Relaxed surfaces of Ba4TaTi7As8O4 (Pmmm)

Miller indices refer to the conventional cell with roughly a = 8.1 Å, b = 8.1 Å, c = 7.4 Å. A slab's termination, or an adsorbate's site, needn't be the most stable one. Unless it was free, the lattice is the bulk crystal's, which may come from another functional.

A (001) slab with As16Ba2Ta2Ti14O8 beyond the crystal's formula (32 As, 10 Ba, 16 O, 4 Ta and 28 Ti atoms, net moment 10.6 μB), relaxed in r2SCAN:
90
Lattice="8.0775 0 0 0 16.275 0 0 0 30.6177" pbc="T T F"
Ba 2.034 4.069 8.372
As 0.062 2.071 9.934
As 0.062 6.067 9.934
As 0.046 10.079 9.875
As 3.982 10.095 9.897
As 0.046 14.333 9.875
As 3.982 14.317 9.897
As 3.98 2.084 9.955
As 3.98 6.053 9.955
Ti 6.047 10.192 11.44
Ti 0.003 12.206 11.398
Ti 4.029 12.206 11.407
Ti 6.047 14.221 11.44
O 6.059 12.206 11.477
Ta 8.072 0.033 11.61
Ti 6.03 2.059 11.591
Ti 6.03 6.079 11.591
Ta 8.072 8.105 11.61
Ti 4.034 8.161 11.626
Ti 2.017 10.178 11.618
O 2.009 12.206 11.634
Ti 2.017 14.234 11.618
Ti 4.034 16.252 11.626
O 6.03 0.006 11.709
Ti 8.067 4.069 11.75
O 6.03 8.131 11.709
Ti 2.048 2.056 11.777
Ti 4.05 4.069 11.771
O 6.064 4.069 11.796
Ti 2.048 6.081 11.777
O 2.037 0.007 11.893
O 2.037 8.131 11.893
O 2.014 4.069 11.97
As 4.081 10.231 13.371
As 8.027 10.213 13.366
As 4.081 14.181 13.371
As 8.027 14.2 13.366
As 4.094 2.013 13.485
As 8.028 2 13.479
As 4.094 6.124 13.485
As 8.028 6.137 13.479
Ba 2.022 12.206 15.207
Ba 2.028 0.007 15.282
Ba 2.028 8.131 15.282
Ba 6.05 8.144 15.336
Ba 6.05 12.206 15.251
Ba 6.05 16.268 15.336
Ba 2.027 4.069 15.366
Ba 6.056 4.069 15.411
As 0.05 10.138 17.138
As 3.983 10.151 17.133
As 0.05 14.275 17.138
As 3.983 14.262 17.133
As 3.997 2.094 17.246
As 3.997 6.044 17.246
As 0.051 2.075 17.252
As 0.051 6.062 17.252
O 6.064 12.206 18.648
O 6.04 8.144 18.725
O 6.04 16.268 18.725
Ti 6.03 10.194 18.84
O 2.014 12.206 18.821
Ti 4.028 12.206 18.846
Ti 6.03 14.219 18.84
O 2.048 8.144 18.909
Ti 0.011 12.206 18.868
O 2.048 16.269 18.909
Ti 4.043 0.023 18.992
Ti 6.06 2.041 18.999
O 6.068 4.069 18.983
Ti 6.06 6.097 18.999
Ti 4.043 8.114 18.992
Ta 0.005 8.17 19.008
Ti 2.048 10.196 19.027
Ti 2.048 14.216 19.027
Ta 0.005 16.242 19.008
O 2.019 4.069 19.14
Ti 2.03 2.054 19.178
Ti 4.049 4.069 19.21
Ti 8.075 4.069 19.219
Ti 2.03 6.083 19.178
As 8.031 1.942 20.743
As 4.096 1.958 20.72
As 4.096 6.18 20.72
As 8.031 6.196 20.743
As 4.097 10.222 20.663
As 8.016 10.208 20.684
As 4.097 14.191 20.663
As 8.016 14.204 20.684
Ba 6.043 12.206 22.246

A (001) slab (32 As, 16 Ba, 16 O, 4 Ta and 28 Ti atoms, net moment 1.7 μB), relaxed in r2SCAN:
96
Lattice="8.0775 0 0 0 16.275 0 0 0 30.6233" pbc="T T F"
Ba 2.043 0.303 8.368
Ba 2.043 7.835 8.368
Ba 2.003 12.206 8.532
Ba 6.043 12.206 8.5
As 0.002 10.031 9.763
As 4.015 10.067 9.768
As 4.015 14.345 9.768
As 0.002 14.382 9.763
As 0.004 2.09 9.876
As 4.039 2.095 9.908
As 0.004 6.047 9.876
As 4.039 6.042 9.908
O 6.042 12.206 11.326
O 2.012 12.206 11.399
Ta 8.061 0.082 11.638
Ti 6.026 2.063 11.579
Ti 8.076 4.069 11.648
Ti 6.026 6.075 11.579
Ta 8.061 8.056 11.638
Ti 4.04 8.182 11.638
Ti 1.999 10.161 11.627
Ti 6.056 10.153 11.577
Ti 4.026 12.206 11.582
Ti 8.068 12.206 11.566
Ti 1.999 14.251 11.627
Ti 6.056 14.259 11.577
Ti 4.04 16.23 11.638
O 2.038 0.013 11.68
O 6.026 0.016 11.698
Ti 2.031 2.08 11.698
Ti 4.044 4.069 11.658
Ti 2.031 6.057 11.698
O 2.038 8.124 11.68
O 6.026 8.121 11.698
O 6.065 4.069 11.771
O 2.015 4.069 11.85
As 4.062 2.006 13.445
As 4.062 6.131 13.445
As 4.042 10.238 13.363
As 8.055 10.206 13.358
As 4.042 14.174 13.363
As 8.055 14.206 13.358
As 8.066 2.002 13.456
As 8.066 6.135 13.456
Ba 2.03 0.006 15.331
Ba 2.033 4.069 15.276
Ba 6.057 4.069 15.282
Ba 2.03 8.132 15.331
Ba 6.048 8.143 15.292
Ba 2.02 12.206 15.342
Ba 6.045 12.206 15.347
Ba 6.048 16.269 15.292
As 0.011 10.14 17.167
As 4.016 10.144 17.178
As 0.011 14.273 17.167
As 4.016 14.269 17.178
As 0.022 2.069 17.266
As 4.035 2.101 17.26
As 4.035 6.037 17.26
As 0.022 6.069 17.266
O 6.062 12.206 18.773
O 2.052 8.154 18.926
O 6.039 8.151 18.943
Ti 6.047 10.218 18.926
O 2.013 12.206 18.852
Ti 6.047 14.195 18.926
O 2.052 16.259 18.926
O 6.039 16.262 18.943
Ti 4.038 0.045 18.985
Ti 2.022 2.015 19.047
Ti 6.078 2.023 18.996
Ti 4.052 4.069 19.042
Ti 2.022 6.122 19.047
Ti 6.078 6.114 18.996
Ti 4.038 8.093 18.985
Ta 0.016 8.219 18.985
Ti 2.051 10.2 19.044
Ti 0.002 12.206 18.976
Ti 4.033 12.206 18.965
Ti 2.051 14.212 19.044
Ta 0.016 16.193 18.985
Ti 0.009 4.069 19.058
O 6.066 4.069 19.224
O 2.036 4.069 19.297
As 4.039 10.233 20.715
As 8.074 10.228 20.747
As 4.039 14.18 20.715
As 8.074 14.185 20.747
As 4.063 1.93 20.856
As 8.076 1.893 20.86
As 4.063 6.208 20.856
As 8.076 6.244 20.86
Ba 2.034 4.069 22.123
Ba 6.075 4.069 22.091
Ba 6.034 8.44 22.255
Ba 6.034 15.972 22.255

A (001) slab with As8Ba2TaTi7O4 beyond the crystal's formula (32 As, 14 Ba, 16 O, 4 Ta and 28 Ti atoms, net moment 1.4 μB), relaxed in r2SCAN:
94
Lattice="8.0775 0 0 0 16.275 0 0 0 30.6233" pbc="T T F"
Ba 6.045 0.071 8.506
Ba 2.039 0.177 8.508
Ba 2.01 11.905 8.469
As 0.02 14.224 9.746
As 4.021 14.186 9.74
As 4.052 2.149 9.815
As 8.071 2.123 9.803
As 0.009 6.16 9.927
As 8.07 10.022 9.912
As 4.037 10.065 9.921
As 4.028 6.189 9.952
O 2.045 0.016 11.394
O 6.042 0.001 11.355
O 2.018 12.203 11.548
Ta 0.006 0.037 11.608
Ti 2.023 2.09 11.614
Ti 6.061 2.083 11.606
Ti 0.002 4.082 11.587
Ti 4.041 4.125 11.574
Ti 2.055 6.099 11.596
Ti 6.022 6.092 11.567
Ti 6.061 10.17 11.595
Ti 4.052 12.165 11.61
O 6.057 12.203 11.616
Ti 8.066 12.171 11.602
Ti 2.024 14.233 11.603
Ti 6.065 14.218 11.566
Ti 4.043 16.245 11.598
O 2.02 4.081 11.705
O 6.062 4.081 11.692
Ta 8.068 8.072 11.724
Ti 4.038 8.172 11.728
Ti 2.013 10.15 11.71
O 6.033 8.13 11.917
O 2.036 8.121 11.967
As 4.044 14.274 13.344
As 4.046 1.973 13.368
As 8.075 1.98 13.387
As 8.058 10.224 13.441
As 8.074 14.294 13.351
As 4.047 6.027 13.461
As 8.068 6.044 13.474
As 4.045 10.262 13.451
Ba 2.032 0.004 15.312
Ba 2.031 4.031 15.299
Ba 6.051 4.029 15.273
Ba 2.028 8.135 15.304
Ba 6.05 8.14 15.319
Ba 6.047 12.244 15.324
Ba 6.046 16.271 15.311
Ba 2.027 12.246 15.35
As 0.009 10.231 17.15
As 4.033 6.013 17.173
As 0.02 6.051 17.183
As 4.031 10.248 17.162
As 0.002 14.295 17.237
As 0.003 1.981 17.272
As 4.034 2.001 17.279
As 4.031 14.301 17.255
O 2.045 8.145 18.706
O 6.042 8.154 18.656
Ti 6.064 6.125 18.913
Ti 4.04 8.103 18.895
Ta 0.009 8.203 18.899
O 2.016 12.194 18.931
O 6.057 12.194 18.918
Ti 4.034 0.03 19.025
Ti 6.053 2.042 19.021
Ti 0.012 4.104 19.021
O 2.02 4.072 19.008
Ti 4.026 4.11 19.014
Ti 2.016 6.105 19.028
Ti 6.023 10.176 19.027
Ti 4.036 12.15 19.049
Ti 8.076 12.193 19.036
Ti 2.017 14.192 19.017
Ti 6.054 14.185 19.009
Ta 8.072 16.238 19.015
Ti 2.013 2.057 19.057
O 6.06 4.072 19.075
Ti 2.056 10.183 19.056
O 6.032 16.259 19.229
O 2.036 -0.001 19.268
As 4.04 6.21 20.702
As 0.008 6.253 20.712
As 4.049 10.086 20.671
As 8.068 10.115 20.696
As 4.025 14.126 20.808
As 0.006 14.152 20.82
As 4.057 2.089 20.884
As 8.058 2.051 20.877
Ba 6.039 16.098 22.116
Ba 2.032 16.204 22.117
Ba 6.067 4.37 22.154

A (001) slab with As8TaTi7O4 beyond the crystal's formula (32 As, 12 Ba, 16 O, 4 Ta and 28 Ti atoms, net moment 5.6 μB), relaxed in r2SCAN:
92
Lattice="8.0775 0 0 0 16.275 0 0 0 30.6177" pbc="T T F"
Ba 2.012 4.069 8.574
Ba 6.065 4.069 8.574
As 0 1.986 9.897
As 4.039 2.032 9.902
As 4.039 6.106 9.902
As 0 6.151 9.897
As 0 10.118 9.853
As 4.039 10.087 9.876
As 0 14.295 9.853
As 4.039 14.325 9.876
Ti 0 12.206 11.327
Ti 4.039 12.206 11.426
Ti 2.067 10.191 11.514
Ti 6.011 10.191 11.514
Ti 2.067 14.221 11.514
Ti 6.011 14.221 11.514
O 2.009 12.206 11.565
O 6.068 12.206 11.565
Ti 4.039 0.035 11.65
Ti 2.012 2.028 11.7
Ti 6.065 2.028 11.7
Ti 0 4.069 11.741
O 2.017 4.069 11.67
Ti 4.039 4.069 11.75
O 6.061 4.069 11.67
Ti 2.012 6.109 11.7
Ti 6.065 6.109 11.7
Ti 4.039 8.102 11.65
Ta 0 8.212 11.662
Ta 0 16.2 11.662
O 2.043 8.15 11.791
O 6.035 8.15 11.791
O 2.043 16.263 11.791
O 6.035 16.263 11.791
As 0 10.224 13.37
As 4.039 10.225 13.377
As 0 14.188 13.37
As 4.039 14.187 13.377
As 0 2.008 13.463
As 4.039 2.046 13.463
As 0 6.13 13.463
As 4.039 6.092 13.463
Ba 2.024 12.206 15.202
Ba 6.054 12.206 15.202
Ba 2.029 0 15.309
Ba 6.048 0 15.309
Ba 2.029 8.137 15.309
Ba 6.048 8.137 15.309
Ba 2.024 4.069 15.416
Ba 6.054 4.069 15.416
As 0 2.087 17.248
As 4.039 2.088 17.241
As 4.039 6.05 17.241
As 0 6.051 17.248
As 0 10.145 17.155
As 4.039 10.183 17.155
As 4.039 14.229 17.155
As 0 14.267 17.155
O 2.043 0.012 18.827
O 6.035 0.012 18.827
O 2.043 8.125 18.827
O 6.035 8.125 18.827
Ti 2.012 10.166 18.918
Ti 6.065 10.166 18.918
Ti 0 12.206 18.877
O 2.017 12.206 18.948
Ti 4.039 12.206 18.868
O 6.061 12.206 18.948
Ti 2.012 14.247 18.918
Ti 6.065 14.247 18.918
Ta 0 0.075 18.956
Ta 0 8.063 18.956
Ti 4.039 8.173 18.968
Ti 4.039 16.24 18.968
Ti 2.067 2.054 19.104
Ti 6.011 2.054 19.104
O 2.009 4.069 19.053
O 6.068 4.069 19.053
Ti 2.067 6.084 19.104
Ti 6.011 6.084 19.104
Ti 4.039 4.069 19.192
Ti 0 4.069 19.291
As 4.039 1.95 20.742
As 4.039 6.188 20.742
As 0 10.124 20.721
As 4.039 10.169 20.716
As 4.039 14.243 20.716
As 0 14.289 20.721
As 0 1.98 20.765
As 0 6.157 20.765
Ba 2.012 12.206 22.044
Ba 6.065 12.206 22.044

A (001) slab with Ba2 beyond the crystal's formula (32 As, 18 Ba, 16 O, 4 Ta and 28 Ti atoms, net moment 1.7 μB), relaxed in r2SCAN:
98
Lattice="8.0775 0 0 0 16.275 0 0 0 30.629" pbc="T T F"
Ba 6.035 3.722 8.424
Ba 2.042 8.004 8.402
Ba 6.039 8.121 8.421
Ba 2.025 12.458 8.5
Ba 6.057 12.454 8.507
As 4.056 5.965 9.74
As 8.059 5.985 9.733
As 0.013 10.201 9.717
As 4.03 10.234 9.723
As 0.005 1.933 9.912
As 4.033 1.917 9.941
As 4.044 14.393 9.893
As 8.074 14.415 9.886
O 2.045 8.119 11.223
O 6.036 8.138 11.253
O 2.023 12.206 11.443
O 6.058 12.205 11.445
Ta 0.003 8.099 11.533
Ti 4.041 8.18 11.529
Ti 2.036 2.037 11.617
Ti 4.031 4.007 11.637
Ti 0.007 4.09 11.622
O 6.062 4.058 11.629
Ti 2.039 6.06 11.551
Ti 6.041 6.078 11.585
Ti 2.017 10.163 11.573
Ti 6.068 10.171 11.585
Ti 0.003 12.2 11.624
Ti 4.04 12.25 11.628
Ta 0.003 0.046 11.732
Ti 6.048 2.023 11.722
O 2.015 4.055 11.672
Ti 2.012 14.252 11.675
Ti 6.067 14.254 11.684
Ti 4.038 16.224 11.741
O 2.044 0.009 11.925
O 6.036 -0.001 11.96
As 0.006 6.186 13.344
As 4.034 6.205 13.325
As 0.007 10.094 13.329
As 4.037 10.13 13.327
As 0.003 14.146 13.449
As 0.005 2.097 13.477
As 4.027 2.092 13.476
As 4.035 14.126 13.455
Ba 2.026 0.003 15.314
Ba 2.029 4.124 15.268
Ba 6.051 4.124 15.297
Ba 2.036 8.136 15.313
Ba 6.042 8.139 15.316
Ba 2.026 12.151 15.332
Ba 6.052 16.272 15.315
Ba 6.048 12.151 15.361
As 4.043 2.149 17.174
As 8.074 2.129 17.18
As 4.051 14.183 17.153
As 8.072 14.178 17.152
As 4.041 6.145 17.302
As 8.071 6.181 17.3
As 4.043 10.07 17.304
As 8.071 10.089 17.285
O 2.042 0.001 18.669
O 6.034 16.266 18.704
Ti 4.04 0.051 18.888
Ti 2.01 2.02 18.945
Ti 2.029 14.252 18.907
Ta 8.074 16.229 18.897
Ti 6.066 2.023 18.954
Ti 4.038 4.025 19.001
Ti 8.074 4.075 19.005
Ti 2.01 6.104 19.044
Ti 2.037 10.197 19.044
O 2.016 12.217 19
O 6.063 12.22 18.957
Ti 8.071 12.185 19.007
Ti 4.047 12.267 18.992
Ti 6.041 14.238 19.012
Ti 6.061 6.111 19.056
Ti 4.037 8.095 19.1
Ta 8.075 8.176 19.096
Ti 6.039 10.215 19.078
O 2.019 4.07 19.184
O 6.055 4.069 19.186
O 2.041 8.137 19.376
O 6.032 8.156 19.406
As 0.004 1.86 20.743
As 4.034 1.882 20.736
As 8.072 14.342 20.717
As 4.045 14.358 20.688
As 4.047 6.041 20.906
As 8.065 6.074 20.912
As 0.019 10.29 20.896
As 4.021 10.31 20.889
Ba 2.021 3.821 22.122
Ba 6.053 3.817 22.129
Ba 2.038 8.154 22.208
Ba 6.035 8.271 22.227
Ba 2.043 12.552 22.206

A (001) slab with As2Ba2 beyond the crystal's formula (34 As, 18 Ba, 16 O, 4 Ta and 28 Ti atoms, net moment 2.8 μB), relaxed in r2SCAN:
100
Lattice="8.0775 0 0 0 16.275 0 0 0 34.4588" pbc="T T F"
As 4.019 2.145 9.09
Ba 2.043 16.133 10.292
Ba 6.049 16.234 10.318
Ba 6.051 4.348 10.367
Ba 2.017 4.358 10.361
Ba 6.035 11.836 10.366
As 0.012 2.068 11.622
As 4.03 2.099 11.668
As 4.055 14.072 11.674
As 8.061 14.088 11.675
As 4.042 6.281 11.832
As 8.069 6.317 11.826
As 0.007 10.068 11.862
As 4.033 10.051 11.892
O 2.041 16.249 13.15
O 6.04 16.266 13.177
Ti 4.042 0.024 13.424
O 2.017 4.077 13.376
O 6.061 4.077 13.379
Ti 1.999 2.029 13.467
Ti 6.084 2.036 13.476
Ti 0.001 4.076 13.528
Ti 4.038 4.124 13.522
Ti 2.036 14.191 13.482
Ti 6.043 14.21 13.517
Ta 0.003 16.223 13.452
Ti 2.009 6.122 13.602
Ti 6.068 6.124 13.611
Ti 2.032 10.175 13.569
Ti 4.03 12.145 13.584
Ti 0.007 12.225 13.565
O 2.016 12.191 13.636
O 6.061 12.193 13.599
Ti 4.037 8.095 13.696
Ta 0.002 8.183 13.688
Ti 6.049 10.161 13.673
O 2.044 8.15 13.896
O 6.034 8.14 13.931
As 0.005 1.953 15.231
As 4.036 1.99 15.203
As 0.007 14.329 15.279
As 4.034 14.353 15.256
As 0.002 6.003 15.377
As 4.034 5.976 15.377
As 0.006 10.243 15.425
As 4.027 10.236 15.424
Ba 2.036 -0.001 17.228
Ba 6.042 0.001 17.231
Ba 2.026 4.002 17.227
Ba 2.025 8.14 17.23
Ba 6.052 8.135 17.229
Ba 2.03 12.272 17.204
Ba 6.051 12.273 17.231
Ba 6.047 4.003 17.255
As 4.05 6.039 19.035
As 8.071 6.032 19.033
As 4.044 10.299 19.082
As 8.075 10.272 19.082
As 4.044 1.922 19.203
As 8.071 1.946 19.18
As 8.073 14.322 19.227
As 4.041 14.285 19.256
O 2.044 8.135 20.527
O 6.034 8.125 20.563
O 6.061 4.084 20.823
Ti 2.028 6.114 20.786
Ta 8.075 8.092 20.771
Ti 4.041 8.18 20.763
Ti 2.01 10.151 20.848
Ti 2.035 2.065 20.942
O 2.017 4.082 20.86
Ti 4.047 4.13 20.875
Ti 8.071 4.05 20.894
Ti 6.045 6.099 20.89
Ti 6.069 10.153 20.857
Ti 4.039 12.15 20.937
Ti 8.076 12.199 20.931
Ta 8.074 0.052 21.007
Ti 6.042 2.084 20.977
Ti 1.994 14.238 20.983
Ti 6.078 14.246 20.992
Ti 4.036 16.251 21.034
O 2.017 12.198 21.08
O 6.061 12.198 21.082
O 2.037 0.009 21.282
O 6.036 0.026 21.309
As 4.045 6.224 22.566
As 8.07 6.207 22.596
As 0.008 9.958 22.633
As 4.035 9.994 22.626
As 0.016 2.187 22.784
As 4.022 2.203 22.785
As 4.047 14.176 22.791
As 8.066 14.206 22.837
Ba 2.029 0.041 24.141
Ba 2.042 4.439 24.093
Ba 2.026 11.927 24.092
Ba 6.06 11.917 24.098
Ba 6.035 0.142 24.167
As 4.059 14.13 25.369

A (001) slab with As2 beyond the crystal's formula (34 As, 16 Ba, 16 O, 4 Ta and 28 Ti atoms, net moment 2.1 μB), relaxed in r2SCAN:
98
Lattice="8.0775 0 0 0 16.275 0 0 0 34.4447" pbc="T T F"
As 0 6.088 9.137
Ba 2.01 3.821 10.342
Ba 6.068 3.821 10.342
Ba 2.027 8.355 10.281
Ba 6.05 8.355 10.281
As 4.039 6.089 11.604
As 0 6.113 11.683
As 0 10.303 11.723
As 4.039 10.339 11.743
As 0 1.846 11.803
As 4.039 1.869 11.81
As 0 14.28 11.857
As 4.039 14.322 11.889
O 2.046 8.159 13.263
O 6.032 8.159 13.263
O 2.026 4.067 13.362
O 6.051 4.067 13.362
Ti 4.039 4.016 13.519
Ti 0 4.05 13.495
Ti 2.041 6.113 13.471
Ti 6.037 6.113 13.471
Ti 4.039 8.137 13.481
Ta 0 8.192 13.469
Ti 2.029 10.228 13.517
Ti 6.049 10.228 13.517
Ti 0 12.194 13.532
Ti 4.039 12.277 13.509
Ti 2.036 14.229 13.51
Ti 6.041 14.229 13.51
Ti 2.012 2.016 13.587
Ti 6.065 2.016 13.587
Ti 4.039 0.034 13.652
O 2.017 12.22 13.664
O 6.061 12.22 13.664
Ta 0 16.197 13.666
O 2.04 16.26 13.855
O 6.037 16.26 13.855
As 0 6.146 15.219
As 4.039 6.129 15.232
As 0 2.118 15.343
As 0 10.088 15.301
As 4.039 10.092 15.291
As 4.039 2.144 15.355
As 0 14.197 15.412
As 4.039 14.181 15.395
Ba 2.029 0 17.222
Ba 6.048 0 17.222
Ba 2.029 8.137 17.222
Ba 6.048 8.137 17.222
Ba 2.029 12.159 17.184
Ba 6.049 12.159 17.184
Ba 2.029 4.116 17.261
Ba 6.049 4.116 17.261
As 0 2.078 19.033
As 4.039 2.094 19.05
As 0 6.187 19.144
As 4.039 14.131 19.089
As 0 14.157 19.102
As 4.039 6.183 19.154
As 0 10.129 19.225
As 4.039 10.146 19.213
O 2.04 0.015 20.59
O 6.037 0.015 20.59
Ta 0 0.078 20.779
O 2.017 4.055 20.78
O 6.061 4.055 20.78
Ti 4.039 16.241 20.793
Ti 2.036 2.046 20.934
Ti 6.041 2.046 20.934
Ti 4.039 3.998 20.936
Ti 0 4.081 20.912
Ti 2.029 6.047 20.928
Ti 6.049 6.047 20.928
Ti 0 12.225 20.95
Ti 4.039 12.259 20.926
Ti 2.012 14.259 20.858
Ti 6.065 14.259 20.858
Ta 0 8.083 20.975
Ti 4.039 8.138 20.964
Ti 2.041 10.162 20.973
Ti 6.037 10.162 20.973
O 2.026 12.208 21.083
O 6.051 12.208 21.083
O 2.046 8.116 21.182
O 6.032 8.116 21.182
As 0 1.995 22.588
As 4.039 1.953 22.556
As 0 14.429 22.642
As 4.039 14.406 22.635
As 4.039 5.936 22.701
As 0 5.972 22.721
As 0 10.162 22.762
As 4.039 10.186 22.841
Ba 2.01 12.454 24.102
Ba 6.068 12.454 24.102
Ba 2.027 7.92 24.164
Ba 6.05 7.92 24.164
As 0 10.187 25.307

A (001) slab with As6Ba2TaTi7O4 beyond the crystal's formula (30 As, 14 Ba, 16 O, 4 Ta and 28 Ti atoms, net moment 3.8 μB), relaxed in r2SCAN:
92
Lattice="8.0775 0 0 0 16.275 0 0 0 30.6233" pbc="T T F"
Ba 6.043 0.058 8.485
Ba 2.054 0.16 8.492
Ba 2.025 11.9 8.452
As 0.02 14.209 9.718
As 4.031 14.158 9.719
As 8.072 2.116 9.754
As 4.058 2.183 9.804
As 8.055 10.026 9.85
As 4.046 10.044 9.941
As 0.007 6.145 9.956
O 2.049 0.001 11.331
O 6.047 16.262 11.305
O 2.022 12.198 11.539
Ti 6.063 14.207 11.532
Ta 0.01 0.041 11.571
Ti 2.041 2.05 11.591
Ti 6.05 2.042 11.588
Ti 0.002 3.94 11.579
O 2.031 4.09 11.634
O 6.056 4.088 11.638
Ti 6.149 10.194 11.609
Ti 4.053 12.183 11.583
O 6.059 12.199 11.636
Ti 8.071 12.224 11.571
Ti 2.027 14.224 11.568
Ti 4.048 16.208 11.55
Ti 1.81 6.095 11.74
Ti 6.274 6.095 11.736
Ta 0.001 8.155 11.722
Ti 1.939 10.179 11.684
Ti 4.043 3.941 11.773
O 2.075 8.105 11.766
O 6.003 8.109 11.754
Ti 4.043 8.396 11.847
As 4.043 6.088 13.249
As 0.003 14.31 13.333
As 4.043 14.274 13.33
As 4.047 1.947 13.382
As 0.004 1.976 13.379
As 0.002 6.049 13.508
As 8.061 10.208 13.468
As 4.029 10.263 13.521
Ba 6.059 12.299 15.244
Ba 2.015 0.002 15.312
Ba 6.061 3.979 15.341
Ba 2.028 8.135 15.315
Ba 6.05 8.14 15.308
Ba 2.016 12.296 15.283
Ba 6.063 16.273 15.311
Ba 2.019 3.976 15.379
As 4.049 6.012 17.103
As 8.076 10.226 17.115
As 0.017 6.067 17.155
As 4.03 14.328 17.241
As 8.074 14.299 17.244
As 4.035 2.001 17.293
As 8.075 1.965 17.29
As 4.035 10.187 17.374
Ti 4.035 7.879 18.777
Ti 6.139 6.096 18.939
Ta 8.077 8.12 18.901
O 2.074 8.166 18.869
O 6.002 8.17 18.858
Ti 1.804 10.18 18.887
Ti 6.267 10.18 18.883
Ti 4.034 12.334 18.85
O 2.018 4.076 18.988
Ti 4.025 4.092 19.041
Ti 1.928 6.08 19.014
O 2.022 12.187 18.985
O 6.047 12.185 18.99
Ti 8.075 12.334 19.045
Ti 2.028 14.232 19.036
Ti 6.036 14.225 19.032
Ti 4.03 0.067 19.073
Ti 2.015 2.068 19.091
Ti 6.051 2.051 19.056
Ti 0.006 4.051 19.052
O 6.056 4.077 19.084
Ta 8.067 16.234 19.052
O 2.03 0.013 19.319
O 6.029 -0.001 19.292
As 4.031 6.231 20.683
As 8.071 10.13 20.667
As 0.023 6.249 20.774
As 4.02 14.092 20.819
As 4.047 2.117 20.904
As 8.057 2.066 20.906
As 0.005 14.159 20.869
Ba 6.024 16.115 22.131
Ba 2.035 16.217 22.138
Ba 6.052 4.375 22.171

A (001) slab with As10Ba2TaTi7O4 beyond the crystal's formula (34 As, 14 Ba, 16 O, 4 Ta and 28 Ti atoms, net moment 1.6 μB), relaxed in r2SCAN:
96
Lattice="8.0775 0 0 0 16.275 0 0 0 34.4588" pbc="T T F"
As 3.997 6.045 9.261
Ba 1.994 3.752 10.16
Ba 6.078 8.187 10.283
Ba 2.027 8.329 10.255
As 0.048 6.103 11.708
As 4.025 6.051 11.732
As 8.073 1.897 11.844
As 4.051 10.235 11.763
As 8.076 10.253 11.765
As 0.011 14.291 11.842
As 4.013 1.967 11.85
As 4.021 14.31 11.861
O 6.048 8.143 13.407
Ti 6.056 2.033 13.497
Ti 4.045 4.031 13.545
Ti 8.071 4.014 13.534
Ti 2 6.094 13.537
Ti 6.096 6.078 13.499
Ti 4.046 8.125 13.527
O 2.047 8.16 13.487
Ti 6.074 10.223 13.543
Ti 4.041 12.213 13.5
Ti 0 12.262 13.507
Ti 2.098 14.228 13.52
Ti 5.976 14.226 13.482
Ti 4.03 0.049 13.637
Ti 1.997 2.019 13.628
O 2.011 4.066 13.588
O 6.063 4.063 13.572
Ta 0.01 8.183 13.553
Ti 2.006 10.228 13.553
O 2.021 12.219 13.644
O 6.059 12.221 13.617
Ta 8.063 16.187 13.616
O 6.027 16.264 13.81
O 2.028 16.254 13.874
As 4.056 6.128 15.258
As 8.075 6.148 15.3
As 4.051 10.139 15.309
As 8.07 10.147 15.33
As 4.047 2.105 15.37
As 8.047 2.057 15.361
As 4.049 14.175 15.378
As 8.061 14.188 15.394
Ba 6.05 0.002 17.238
Ba 2.027 4.102 17.239
Ba 6.048 4.101 17.233
Ba 2.031 8.14 17.224
Ba 6.046 8.135 17.235
Ba 2.03 12.174 17.226
Ba 6.05 12.173 17.219
Ba 2.027 16.272 17.221
As 0.017 2.087 19.065
As 4.029 2.1 19.081
As 0.007 6.128 19.129
As 4.026 6.136 19.149
As 0.031 14.218 19.098
As 4.03 14.17 19.089
As 0.003 10.127 19.158
As 4.022 10.147 19.201
O 2.05 0.011 20.649
O 6.05 0.021 20.585
Ta 0.014 0.088 20.843
O 2.018 4.054 20.841
O 6.057 4.056 20.815
Ti 6.081 14.256 20.831
Ti 4.048 16.226 20.822
Ti 5.979 2.047 20.939
Ti 6.072 6.047 20.906
Ti 2.003 6.052 20.916
Ti 4.031 8.15 20.932
Ta 8.068 8.092 20.906
Ti 6.077 10.181 20.922
O 2.015 12.212 20.887
Ti 4.033 12.244 20.914
O 6.067 12.209 20.871
Ti 0.006 12.261 20.925
Ti 2.101 2.049 20.977
Ti 0 4.013 20.952
Ti 4.036 4.062 20.959
O 6.031 8.115 20.971
Ti 1.981 10.197 20.96
Ti 2.022 14.242 20.962
O 2.029 8.132 21.052
As 4.056 1.965 22.598
As 8.067 1.983 22.617
As 4.065 14.308 22.609
As 0.005 14.378 22.615
As 0.001 6.022 22.694
As 4.026 6.04 22.696
As 4.052 10.224 22.726
As 8.029 10.172 22.751
Ba 6.051 7.946 24.203
Ba 1.999 8.088 24.176
Ba 6.083 12.523 24.298
As 4.08 10.23 25.198
